Relaxed structures from a DFT study of an O vacancy near the interface of amorphous Al2O3 on amorphous In3GaZn2O8

They can include metastable forms and reference structures, such as a clean host or a free molecule. Learned potentials proposed many of the starting structures, and made any amorphous part.

A periodic cell (Al52Ga10In30O157Zn20, charge +1, net moment 1 μB), relaxed in r2SCAN:
269
Lattice="11 0 0 0 11 0 0 0 26.1985" pbc="T T T"
O 0.355 10.132 0.196
In 8.29 3.505 0.313
O 7.512 9.459 0.254
In 2.524 3.753 0.608
O 5.561 7.114 0.604
Zn 6.878 0.207 0.846
Zn 3.552 0.39 0.762
Ga 5.726 5.228 1.049
O 9.241 5.193 0.974
In 3.483 7.448 1.073
In 9.369 9.147 1.119
O 5.956 3.175 1.165
O 1.332 7.773 1.183
O 3.844 5.206 1.411
In 0.09 6.069 1.412
Zn 0.015 2.496 1.588
O 9.148 2.278 1.733
O 3.26 9.707 1.695
O 3.283 2.065 1.931
Zn 1.325 9.759 1.947
O 1.022 4.02 2.276
O 9.377 7.522 2.449
O 5.813 0.125 2.478
O 0.838 0.841 2.544
O 8.805 10.569 2.582
Zn 8.448 5.724 2.663
In 5.31 2.147 2.829
O 6.518 5.61 2.767
O 3.95 7.282 3.134
Zn 4.106 5.212 3.4
Ga 10.299 0.172 3.466
Ga 2.316 1.558 3.47
Zn 8.806 2.77 3.542
In 4.309 9.516 3.491
O 0.511 6.54 3.618
O 0.188 9.491 3.624
O 7.123 1.964 4.019
O 9.403 4.541 4.021
Ga 10.153 7.775 4.143
Zn 2.269 7.152 4.155
O 6.151 8.917 4.165
In 7.247 10.699 4.196
O 3.506 0.378 4.299
O 4.685 3.565 4.252
In 0.617 4.458 4.316
O 10.02 1.55 4.608
In 6.427 6.901 4.556
O 2.633 5.351 4.819
O 1.755 2.603 4.887
O 8.536 7.175 5.089
O 2.905 8.741 5.101
Zn 1.151 9.56 5.328
O 8.817 10.191 5.631
In 6.287 2.903 5.683
O 6.818 5.025 5.709
O 10.87 8.15 5.936
O 6.249 0.384 6.034
Zn 4.266 0.438 6.094
In 3.172 3.898 6.119
In 8.935 5.056 6.061
O 0.072 4.844 6.325
O 5.338 7.119 6.403
In 9.168 1.096 6.474
Zn 1.247 1.589 6.521
O 4.476 2.323 6.615
O 8.145 2.994 6.771
In 3.779 8.26 6.934
In 8.881 8.453 6.905
O 1.492 10.646 6.85
Zn 0.379 6.587 7.047
Zn 5.92 5.564 7.366
O 10.721 1.694 7.637
O 2.1 2.945 7.714
O 9.377 6.475 7.702
O 4.318 10.119 7.797
O 1.866 7.771 7.916
O 4.201 4.757 7.991
In 6.439 10.733 8.056
Ga 1.029 9.538 8.211
O 7.403 8.864 8.331
O 8.318 0.645 8.367
In 3.98 2.624 8.678
O 10.283 9.235 8.825
O 5.889 1.71 8.926
In 7.736 2.793 8.875
In 0.368 3.057 9.043
O 6.827 4.84 8.993
Zn 8.644 5.612 9.269
O 9.457 3.853 9.669
Zn 2.113 7.503 9.866
O 1.881 9.668 9.881
O 3.144 1.211 9.999
In 4.838 5.265 9.979
In 3.949 10.293 9.966
In 9.3 0.12 10.093
O 5.305 7.266 10.183
Ga 10.187 8.117 10.356
In 6.988 8.408 10.367
O 6.021 10.326 10.352
O 10.805 1.455 10.491
O 1.724 3.742 10.459
O 8.648 7.073 10.606
Zn 1.417 0.477 10.703
O 4.615 3.334 10.696
O 0.479 6.922 10.715
Zn 5.973 1.67 10.936
O 7.953 1.681 10.861
O 3.11 6.327 11.016
Ga 2.979 2.754 11.526
O 9.804 9.558 11.532
In 9.306 2.905 11.819
In 1.437 5.319 11.899
O 3.777 9.598 12.025
In 4.442 7.536 12.16
O 2.108 1.284 12.344
Zn 8.891 6.032 12.346
O 10.557 4.441 12.448
O 7.882 4.449 12.542
O 6.346 8.42 12.524
O 5.317 1.23 12.682
O 2.878 4.056 12.844
Zn 5.604 10.323 12.751
O 10.041 1.478 13.309
Ga 9.991 9.032 13.326
O 8.869 7.553 13.533
Ga 0.86 1.428 13.642
O 0.677 8.378 13.729
In 2.501 9.492 13.667
O 3.493 7.562 13.962
O 0.999 5.65 14.12
Ga 5.863 2.092 14.177
O 5.656 3.927 14.234
Al 10.928 4.288 14.19
Al 7.505 4.224 14.261
Zn 3.813 4.502 14.359
O 7.672 2.422 14.489
In 7.127 8.314 14.514
O 6.354 10.285 14.603
O 1.304 10.937 14.596
O 0.9 2.921 14.704
O 9.445 9.959 14.835
O 9.392 4.562 14.992
Al 0.764 7.115 14.986
In 9.129 1.099 15.214
O 7.258 5.753 15.308
O 3.079 9.395 15.718
Al 3.661 7.643 15.842
O 5.223 1.518 15.869
O 4.03 5.764 15.887
O 10.232 7.255 15.899
O 5.607 7.664 15.924
Al 8.943 6.011 15.98
O 1.948 6.933 16.242
Al 6.134 10.996 16.195
O 2.989 3.522 16.266
Al 9.757 8.963 16.316
Al 1.82 10.517 16.297
Al 5.749 5.83 16.379
Al 1.21 2.662 16.486
O 8.075 8.394 16.577
O 10.372 2.085 16.672
Al 2.359 5.206 16.677
O 7.795 0.368 16.755
O 2.029 1.153 16.87
Al 4.523 2.832 16.915
O 0.622 4.33 17.029
O 0.277 9.72 16.95
O 5.729 4.149 17.181
Al 9.752 3.573 17.431
O 5.494 9.838 17.36
O 8.85 5.143 17.516
Al 6.523 8.265 17.467
O 8.018 2.856 17.835
O 3.871 7.76 17.859
O 6.592 6.391 17.952
Al 7.239 4.429 18.115
O 2.579 10.259 18.199
Al 7.882 1.191 18.325
Al 4.089 9.418 18.336
O 4.19 2.012 18.421
O 2.531 5.313 18.432
Al 2.515 1.138 18.706
Al 0.818 9.619 18.686
O 1.401 2.585 18.803
Al 2.706 6.975 18.929
Al 1.102 4.385 19.09
O 6.448 0.586 19.178
O 10.158 3.494 19.216
O 1.313 7.998 19.162
O 6.815 8.554 19.222
O 9.306 0.869 19.346
O 10.134 9.094 19.285
Al 10.861 1.853 19.541
O 0.011 5.746 19.478
O 0.777 0.217 19.561
Al 7.19 6.821 19.675
Al 5.043 1.54 19.939
O 7.474 4.741 19.869
Al 10.646 7.441 19.922
Al 9.405 5.046 20.008
O 8.896 6.817 20.042
O 4.514 9.381 20.131
Al 6.36 9.994 20.296
Al 9.451 10.354 20.273
O 3.335 0.888 20.388
O 3.42 6.795 20.528
O 5.868 2.85 20.927
O 1.832 4.318 20.88
O 5.909 6.41 20.854
O 7.947 10.213 21.089
O 0.406 1.919 21.279
Al 6.086 4.659 21.297
Al 4.799 7.78 21.282
O 5.534 0.373 21.404
Al 0.921 0.206 21.474
Al 3.763 10.489 21.492
Al 2.93 5.509 21.619
O 0.132 7.437 21.634
O 2.046 9.841 21.552
O 9.755 4.676 21.716
O 10.384 10.413 21.748
O 6.147 8.784 21.952
Al 1.367 3.105 22.077
O 4.342 4.58 22.188
Al 6.411 1.714 22.255
Al 1.68 8.167 22.397
Al 0.129 5.775 22.563
O 3.612 8.298 22.573
O 8.104 2.165 22.68
Al 7.544 9.518 22.66
O 7.138 4.796 22.807
O 1.909 6.331 22.789
Al 8.701 3.897 22.905
O 2.76 2.404 22.966
O 0.675 4.076 23.312
O 3.937 10.907 23.321
O 0.977 0.432 23.444
Al 10.439 9.993 23.446
Al 4.113 3.41 23.507
O 8.973 8.871 23.481
O 7.011 10.995 23.633
O 5.553 2.377 23.677
Al 2.613 0.883 23.885
O 0.729 8.809 23.875
O 10.089 5.965 23.974
O 4.995 6.414 24.058
Al 8.337 1.244 24.23
Al 6.537 5.72 24.226
Al 4.105 7.867 24.198
Al 5.358 10.753 24.377
Al 9.272 7.384 24.48
O 9.778 0.294 24.57
O 9.268 3.492 24.551
O 7.557 7.068 24.833
O 5.348 9.048 24.819
Al 10.966 4.069 24.909
O 3.98 3.392 25.286
O 2.784 8.034 25.34
Al 0.462 0.706 25.356
O 2.289 0.769 25.57
Al 5.652 2.584 25.601
O 6.551 4.555 25.564
Al 0.993 8.45 25.646
O 7.418 1.754 25.657
O 5.147 0.746 25.838
O 0.333 2.448 25.822
Al 6.529 8.167 25.815
O 10.226 7.845 25.883
O 1.028 5.028 25.974

A periodic cell (Al52Ga10In30O157Zn20), relaxed in r2SCAN:
269
Lattice="11 0 0 0 11 0 0 0 26.1985" pbc="T T T"
O 7.537 9.486 0.223
O 0.324 10.089 0.189
In 8.242 3.515 0.385
In 2.545 3.774 0.613
O 5.559 7.166 0.603
Zn 3.577 0.388 0.742
Zn 6.944 0.237 0.844
O 9.212 5.193 0.982
Ga 5.731 5.275 1.033
In 3.48 7.468 1.06
O 1.325 7.753 1.146
In 9.382 9.126 1.078
O 5.971 3.188 1.157
O 3.852 5.235 1.389
In 0.067 6.063 1.37
Zn 0.032 2.473 1.606
O 9.169 2.265 1.742
O 3.246 9.713 1.676
O 3.276 2.07 1.891
Zn 1.318 9.743 1.938
O 1.029 4.023 2.239
O 5.821 0.116 2.442
O 9.38 7.515 2.404
O 0.841 0.83 2.547
O 8.786 10.56 2.548
O 6.512 5.641 2.747
Zn 8.446 5.727 2.692
In 5.303 2.135 2.812
O 3.958 7.298 3.113
Ga 10.275 0.16 3.446
Zn 4.139 5.232 3.394
Ga 2.325 1.578 3.451
In 4.316 9.551 3.458
Zn 8.824 2.743 3.567
O 0.51 6.541 3.564
O 0.156 9.477 3.571
O 7.119 1.961 3.982
O 9.409 4.524 4.003
Zn 2.262 7.169 4.111
Ga 10.135 7.761 4.118
O 4.699 3.572 4.204
O 6.121 8.944 4.212
In 7.246 10.71 4.213
O 3.576 0.45 4.25
In 0.632 4.478 4.28
O 9.991 1.499 4.627
In 6.429 6.917 4.553
O 1.756 2.632 4.847
O 2.65 5.375 4.784
O 8.527 7.165 5.037
O 2.854 8.807 4.997
Zn 1.086 9.577 5.291
O 8.803 10.155 5.633
In 6.286 2.907 5.66
O 6.821 5.035 5.679
O 10.858 8.133 5.881
O 6.253 0.45 6.03
Zn 4.255 0.524 6.083
In 8.945 5.003 6.06
In 3.141 3.972 6.152
O 0.107 4.87 6.262
O 5.205 7.043 6.306
In 9.13 1.041 6.524
Zn 1.214 1.652 6.491
O 4.469 2.411 6.602
O 8.136 2.987 6.74
In 3.792 8.361 6.805
O 1.368 10.683 6.792
In 8.868 8.42 6.941
Zn 0.367 6.602 7.017
Zn 5.906 5.557 7.328
O 10.68 1.814 7.56
O 9.368 6.414 7.636
O 2.084 2.983 7.69
O 4.199 10.216 7.669
O 1.943 7.79 7.814
O 4.226 4.824 8.067
Ga 1.01 9.526 8.142
In 6.363 10.727 8.063
O 7.223 8.757 8.19
O 8.257 0.65 8.404
In 3.959 2.706 8.685
O 10.353 8.963 8.702
O 5.839 1.738 8.949
In 7.747 2.774 8.87
O 6.904 4.853 8.914
In 0.343 2.922 9.129
Zn 8.727 5.639 9.291
O 9.46 3.854 9.688
Zn 2.253 7.424 9.713
O 1.809 9.673 9.821
O 2.986 1.347 9.969
In 3.746 10.455 9.974
In 5.081 5.273 10.065
O 5.745 10.172 10.126
In 8.866 0.022 10.38
O 1.702 3.805 10.4
Ga 10.417 8.144 10.408
In 7.206 8.632 10.399
O 10.542 1.346 10.479
O 8.849 7.161 10.544
O 4.562 3.381 10.716
O 0.697 6.865 10.686
O 3.478 6.513 10.819
O 7.791 1.874 10.936
Zn 0.957 0.142 10.962
Zn 5.862 1.903 10.992
O 6.235 6.703 11.093
Ga 2.845 2.701 11.454
O 10.555 9.561 11.655
In 9.328 2.92 11.825
In 1.427 5.304 11.904
O 3.724 9.594 12.02
Zn 8.081 6.324 12.176
In 4.653 7.596 12.224
O 1.933 1.239 12.266
O 10.8 4.092 12.547
O 6.381 8.783 12.612
O 5.187 1.312 12.71
O 8.006 4.513 12.669
O 2.877 4.057 12.779
Zn 5.477 10.458 12.803
Ga 10.092 8.965 13.349
O 10.012 1.417 13.379
O 8.77 7.644 13.468
Ga 0.836 1.381 13.692
In 2.484 9.38 13.659
O 3.561 7.498 13.944
O 0.711 8.275 13.886
Ga 5.849 2.037 14.241
O 5.632 3.893 14.231
O 1.025 5.579 14.187
Al 0.009 4.171 14.275
Al 7.438 4.175 14.284
Zn 3.8 4.495 14.32
O 7.657 2.406 14.526
In 7.232 8.623 14.563
O 1.34 10.871 14.59
O 6.337 10.52 14.675
O 0.994 2.819 14.798
O 9.438 9.905 14.842
Al 0.771 7.015 15.087
In 9.14 1.088 15.261
O 9.568 4.392 15.299
O 7.333 5.633 15.382
O 3.134 9.353 15.708
Al 3.721 7.618 15.822
O 4.085 5.753 15.876
O 10.211 7.212 15.937
O 5.686 7.675 15.895
O 5.234 1.574 15.966
Al 8.983 5.932 16.05
Al 6.142 0.077 16.316
O 3.033 3.519 16.3
O 2.001 6.907 16.292
Al 9.795 8.945 16.34
Al 1.877 10.478 16.276
Al 5.798 5.844 16.383
Al 1.28 2.616 16.578
O 8.099 8.479 16.628
Al 2.423 5.184 16.697
O 7.833 0.381 16.806
O 10.434 2.02 16.752
O 2.121 1.101 16.871
O 0.329 9.688 16.938
Al 4.545 2.875 16.984
O 0.692 4.328 17.046
O 5.74 4.183 17.237
Al 9.799 3.61 17.296
O 5.511 9.839 17.39
Al 6.549 8.272 17.477
O 8.897 5.186 17.651
O 8.05 2.886 17.784
O 3.93 7.729 17.872
O 6.627 6.42 17.955
Al 7.264 4.437 18.134
O 2.617 10.224 18.216
Al 7.92 1.242 18.345
Al 4.116 9.385 18.351
O 4.208 2.036 18.475
O 2.586 5.292 18.454
Al 2.555 1.109 18.711
O 1.45 2.572 18.742
Al 0.856 9.612 18.674
Al 2.732 6.961 18.926
Al 1.109 4.381 19.05
O 10.217 3.504 19.137
O 6.468 0.626 19.168
O 1.345 7.997 19.162
O 6.827 8.567 19.239
O 10.16 9.103 19.261
O 9.326 0.888 19.359
O 0.054 5.77 19.439
O 0.806 0.22 19.519
Al 10.884 1.861 19.47
Al 7.208 6.834 19.683
O 7.474 4.742 19.88
Al 9.432 5.05 19.89
Al 10.663 7.447 19.899
Al 5.064 1.561 19.979
O 8.919 6.824 20.016
O 4.532 9.379 20.143
Al 6.373 10.016 20.286
Al 9.463 10.357 20.25
O 3.336 0.887 20.411
O 3.428 6.803 20.542
O 1.834 4.317 20.873
O 5.927 6.422 20.864
O 5.888 2.856 20.969
O 7.961 10.231 21.072
O 0.434 1.92 21.222
Al 6.121 4.664 21.305
Al 4.817 7.787 21.292
Al 0.945 0.212 21.426
O 5.556 0.383 21.391
O 2.055 9.835 21.533
Al 3.777 10.484 21.489
O 9.805 4.662 21.602
Al 2.926 5.51 21.617
O 0.124 7.455 21.617
O 10.405 10.421 21.715
O 6.154 8.806 21.977
Al 1.352 3.108 22.058
O 4.348 4.599 22.198
Al 6.48 1.702 22.294
Al 1.676 8.167 22.375
Al 0.085 5.77 22.498
O 3.606 8.301 22.57
O 8.146 2.284 22.667
Al 7.541 9.59 22.66
O 7.161 4.858 22.82
O 1.867 6.315 22.779
Al 8.787 4.071 22.929
O 2.744 2.428 22.982
O 0.609 4.05 23.302
O 3.955 10.926 23.3
O 0.985 0.438 23.411
Al 10.439 10.023 23.414
Al 4.122 3.415 23.498
O 8.966 8.917 23.473
O 7.015 0.098 23.577
O 5.565 2.396 23.685
O 9.834 5.904 23.778
Al 2.618 0.879 23.86
O 0.72 8.82 23.852
O 4.981 6.447 24.075
Al 8.49 1.487 24.246
Al 6.526 5.761 24.225
Al 4.114 7.914 24.195
Al 9.231 7.39 24.413
Al 5.388 10.81 24.353
O 9.804 0.336 24.553
O 9.295 3.374 24.574
O 7.532 7.115 24.828
O 5.351 9.103 24.811
Al 0.02 3.887 24.932
Al 0.489 0.639 25.347
O 3.98 3.399 25.283
O 2.781 8.05 25.324
O 2.305 0.665 25.538
Al 5.657 2.591 25.594
O 6.556 4.6 25.568
Al 0.988 8.427 25.613
O 7.436 1.782 25.66
O 5.162 0.772 25.831
O 0.399 2.364 25.846
O 10.235 7.774 25.812
Al 6.523 8.214 25.807
O 0.987 4.981 25.934

A periodic cell (Al52Ga10In30O157Zn20, charge +2), relaxed in r2SCAN:
269
Lattice="11 0 0 0 11 0 0 0 26.1985" pbc="T T T"
O 0.351 10.137 0.203
In 8.306 3.493 0.304
O 7.506 9.449 0.265
In 2.523 3.752 0.6
O 5.574 7.104 0.62
Zn 6.857 0.193 0.84
Zn 3.544 0.394 0.756
O 9.248 5.182 0.99
Ga 5.731 5.218 1.054
In 3.49 7.439 1.068
In 9.367 9.151 1.12
O 5.962 3.171 1.175
O 1.34 7.779 1.198
O 3.848 5.198 1.419
In 0.088 6.082 1.408
Zn 0.017 2.511 1.577
O 9.152 2.271 1.743
O 3.262 9.713 1.694
O 3.292 2.064 1.94
Zn 1.326 9.763 1.943
O 1.029 4.021 2.286
O 5.816 0.117 2.498
O 0.84 0.847 2.542
O 9.372 7.526 2.46
O 8.803 10.561 2.6
Zn 8.447 5.722 2.663
In 5.316 2.144 2.83
O 6.518 5.604 2.788
O 3.956 7.283 3.135
Zn 4.104 5.207 3.399
Ga 10.303 0.183 3.452
Ga 2.316 1.561 3.467
Zn 8.806 2.768 3.544
In 4.317 9.519 3.476
O 0.507 6.544 3.632
O 0.188 9.498 3.632
O 7.125 1.955 4.039
O 9.401 4.538 4.035
Zn 2.269 7.152 4.13
Ga 10.155 7.787 4.147
O 6.142 8.914 4.189
In 7.251 10.689 4.203
O 3.491 0.368 4.308
O 4.689 3.563 4.262
In 0.618 4.461 4.315
O 10.023 1.546 4.616
In 6.434 6.902 4.559
O 2.641 5.359 4.831
O 1.758 2.603 4.89
O 8.541 7.182 5.107
O 2.903 8.738 5.092
Zn 1.159 9.574 5.32
In 6.29 2.923 5.679
O 6.824 5.036 5.722
O 8.806 10.187 5.656
O 6.239 0.352 6.049
O 10.879 8.164 5.95
Zn 4.276 0.448 6.079
In 3.171 3.888 6.113
In 8.944 5.062 6.065
O 0.081 4.842 6.332
O 5.356 7.129 6.427
In 9.166 1.098 6.475
Zn 1.242 1.588 6.516
O 4.489 2.324 6.622
O 8.141 2.993 6.778
O 1.522 10.646 6.849
In 3.786 8.263 6.902
In 8.891 8.452 6.917
Zn 0.39 6.59 7.027
Zn 5.92 5.559 7.375
O 10.725 1.676 7.644
O 2.104 2.937 7.712
O 9.389 6.475 7.712
O 4.326 10.081 7.824
O 1.9 7.775 7.909
O 4.198 4.76 7.996
In 6.444 10.714 8.063
Ga 1.051 9.539 8.202
O 8.317 0.64 8.366
O 7.439 8.865 8.373
In 3.982 2.624 8.679
O 10.308 9.239 8.817
O 5.888 1.696 8.934
In 7.732 2.785 8.878
In 0.372 3.047 9.045
O 6.825 4.833 9
Zn 8.649 5.598 9.27
O 9.457 3.837 9.66
Zn 2.105 7.508 9.861
O 1.9 9.658 9.875
O 3.153 1.202 9.99
In 4.832 5.259 9.983
In 3.962 10.297 9.976
In 9.323 0.128 10.072
O 5.304 7.253 10.19
Ga 10.174 8.113 10.34
O 6.027 10.31 10.345
In 6.987 8.391 10.393
O 10.828 1.441 10.485
O 1.73 3.745 10.453
O 8.644 7.065 10.598
Zn 1.44 0.478 10.705
O 4.615 3.332 10.692
O 0.47 6.923 10.692
Zn 5.979 1.655 10.937
O 7.961 1.666 10.854
O 3.101 6.334 11.003
Ga 2.982 2.768 11.534
O 9.756 9.557 11.501
In 9.284 2.901 11.836
In 1.43 5.324 11.892
O 3.775 9.597 12.018
In 4.43 7.531 12.163
O 2.118 1.295 12.344
O 10.548 4.438 12.425
Zn 8.899 6.027 12.352
O 7.866 4.456 12.518
O 6.333 8.415 12.523
O 5.318 1.225 12.675
O 2.889 4.082 12.834
Zn 5.591 10.319 12.776
O 10.043 1.472 13.298
Ga 9.976 9.048 13.311
O 8.858 7.569 13.502
Ga 0.86 1.435 13.64
O 0.666 8.391 13.694
In 2.496 9.497 13.668
O 3.482 7.566 13.955
O 0.979 5.67 14.077
Ga 5.862 2.096 14.171
O 5.651 3.929 14.217
Al 7.496 4.236 14.244
Al 10.92 4.298 14.174
Zn 3.804 4.493 14.376
O 7.676 2.429 14.458
In 7.122 8.302 14.52
O 6.35 10.278 14.604
O 1.304 10.944 14.589
O 0.9 2.935 14.687
O 9.44 9.967 14.823
O 9.375 4.583 14.946
Al 0.754 7.126 14.961
In 9.121 1.106 15.211
O 7.248 5.772 15.288
O 3.072 9.398 15.709
Al 3.653 7.646 15.847
O 5.223 1.521 15.858
O 4.025 5.771 15.889
O 10.22 7.264 15.87
O 5.599 7.671 15.924
Al 8.938 6.012 15.965
O 1.935 6.932 16.217
Al 6.129 10.996 16.195
O 2.989 3.529 16.253
Al 9.752 8.97 16.307
Al 1.818 10.523 16.299
Al 5.745 5.838 16.379
Al 1.203 2.67 16.475
O 8.069 8.403 16.57
O 7.79 0.374 16.749
O 10.366 2.097 16.654
Al 2.349 5.212 16.678
O 2.023 1.163 16.862
Al 4.522 2.835 16.91
O 0.272 9.724 16.943
O 0.617 4.336 17.015
O 5.733 4.151 17.168
Al 9.748 3.57 17.444
O 5.488 9.841 17.36
O 8.845 5.136 17.492
Al 6.521 8.271 17.469
O 8.016 2.854 17.84
O 6.592 6.395 17.947
O 3.856 7.766 17.853
Al 7.238 4.43 18.112
O 2.574 10.265 18.188
Al 7.879 1.189 18.328
Al 4.084 9.422 18.339
O 4.189 2.015 18.414
O 2.523 5.319 18.43
Al 2.511 1.143 18.703
Al 0.81 9.621 18.684
O 1.394 2.589 18.8
Al 2.701 6.979 18.933
Al 1.104 4.387 19.101
O 6.446 0.584 19.179
O 10.154 3.495 19.224
O 1.309 8.001 19.161
O 6.812 8.556 19.222
O 9.306 0.868 19.346
O 10.131 9.095 19.284
Al 10.86 1.854 19.549
O 0.008 5.745 19.486
O 0.778 0.218 19.562
Al 7.189 6.822 19.675
Al 5.041 1.541 19.934
O 7.475 4.744 19.865
Al 10.644 7.443 19.926
Al 9.402 5.048 20.025
O 8.895 6.819 20.045
O 4.511 9.382 20.133
Al 6.359 9.993 20.301
Al 9.449 10.353 20.276
O 3.337 0.888 20.381
O 3.421 6.795 20.527
O 5.866 2.854 20.922
O 1.837 4.316 20.88
O 5.907 6.409 20.853
O 7.946 10.21 21.095
O 0.407 1.919 21.284
Al 6.082 4.661 21.297
Al 4.797 7.781 21.28
O 5.532 0.375 21.408
Al 0.92 0.204 21.475
Al 3.763 10.495 21.493
Al 2.934 5.509 21.62
O 0.132 7.437 21.639
O 2.049 9.844 21.559
O 9.748 4.682 21.734
O 10.384 10.41 21.75
O 6.146 8.78 21.952
Al 1.373 3.103 22.08
O 4.343 4.581 22.193
Al 6.402 1.722 22.25
Al 1.684 8.168 22.401
Al 0.14 5.777 22.565
O 3.615 8.291 22.577
O 8.098 2.148 22.692
Al 7.548 9.502 22.661
O 7.134 4.786 22.808
O 1.916 6.334 22.789
Al 8.691 3.878 22.905
O 2.764 2.399 22.967
O 0.688 4.081 23.311
O 3.934 10.902 23.328
Al 10.444 9.991 23.449
O 0.971 0.431 23.452
Al 4.113 3.409 23.511
O 8.98 8.86 23.486
O 7.009 10.967 23.648
O 5.554 2.374 23.682
Al 2.61 0.881 23.888
O 0.731 8.808 23.883
O 10.142 5.968 24.009
O 5 6.404 24.082
Al 8.315 1.203 24.23
Al 6.542 5.708 24.231
Al 4.104 7.856 24.2
Al 5.353 10.737 24.381
Al 9.286 7.377 24.489
O 9.773 0.287 24.576
O 9.266 3.527 24.554
O 7.569 7.053 24.838
O 5.343 9.035 24.83
Al 10.958 4.123 24.898
O 3.985 3.389 25.293
O 2.784 8.027 25.346
Al 0.453 0.721 25.354
O 2.281 0.783 25.575
Al 5.659 2.584 25.603
O 6.556 4.543 25.572
O 7.42 1.746 25.661
Al 0.997 8.452 25.651
O 5.15 0.739 25.844
O 0.326 2.469 25.819
Al 6.533 8.152 25.815
O 10.23 7.841 25.902
O 1.038 5.042 25.985
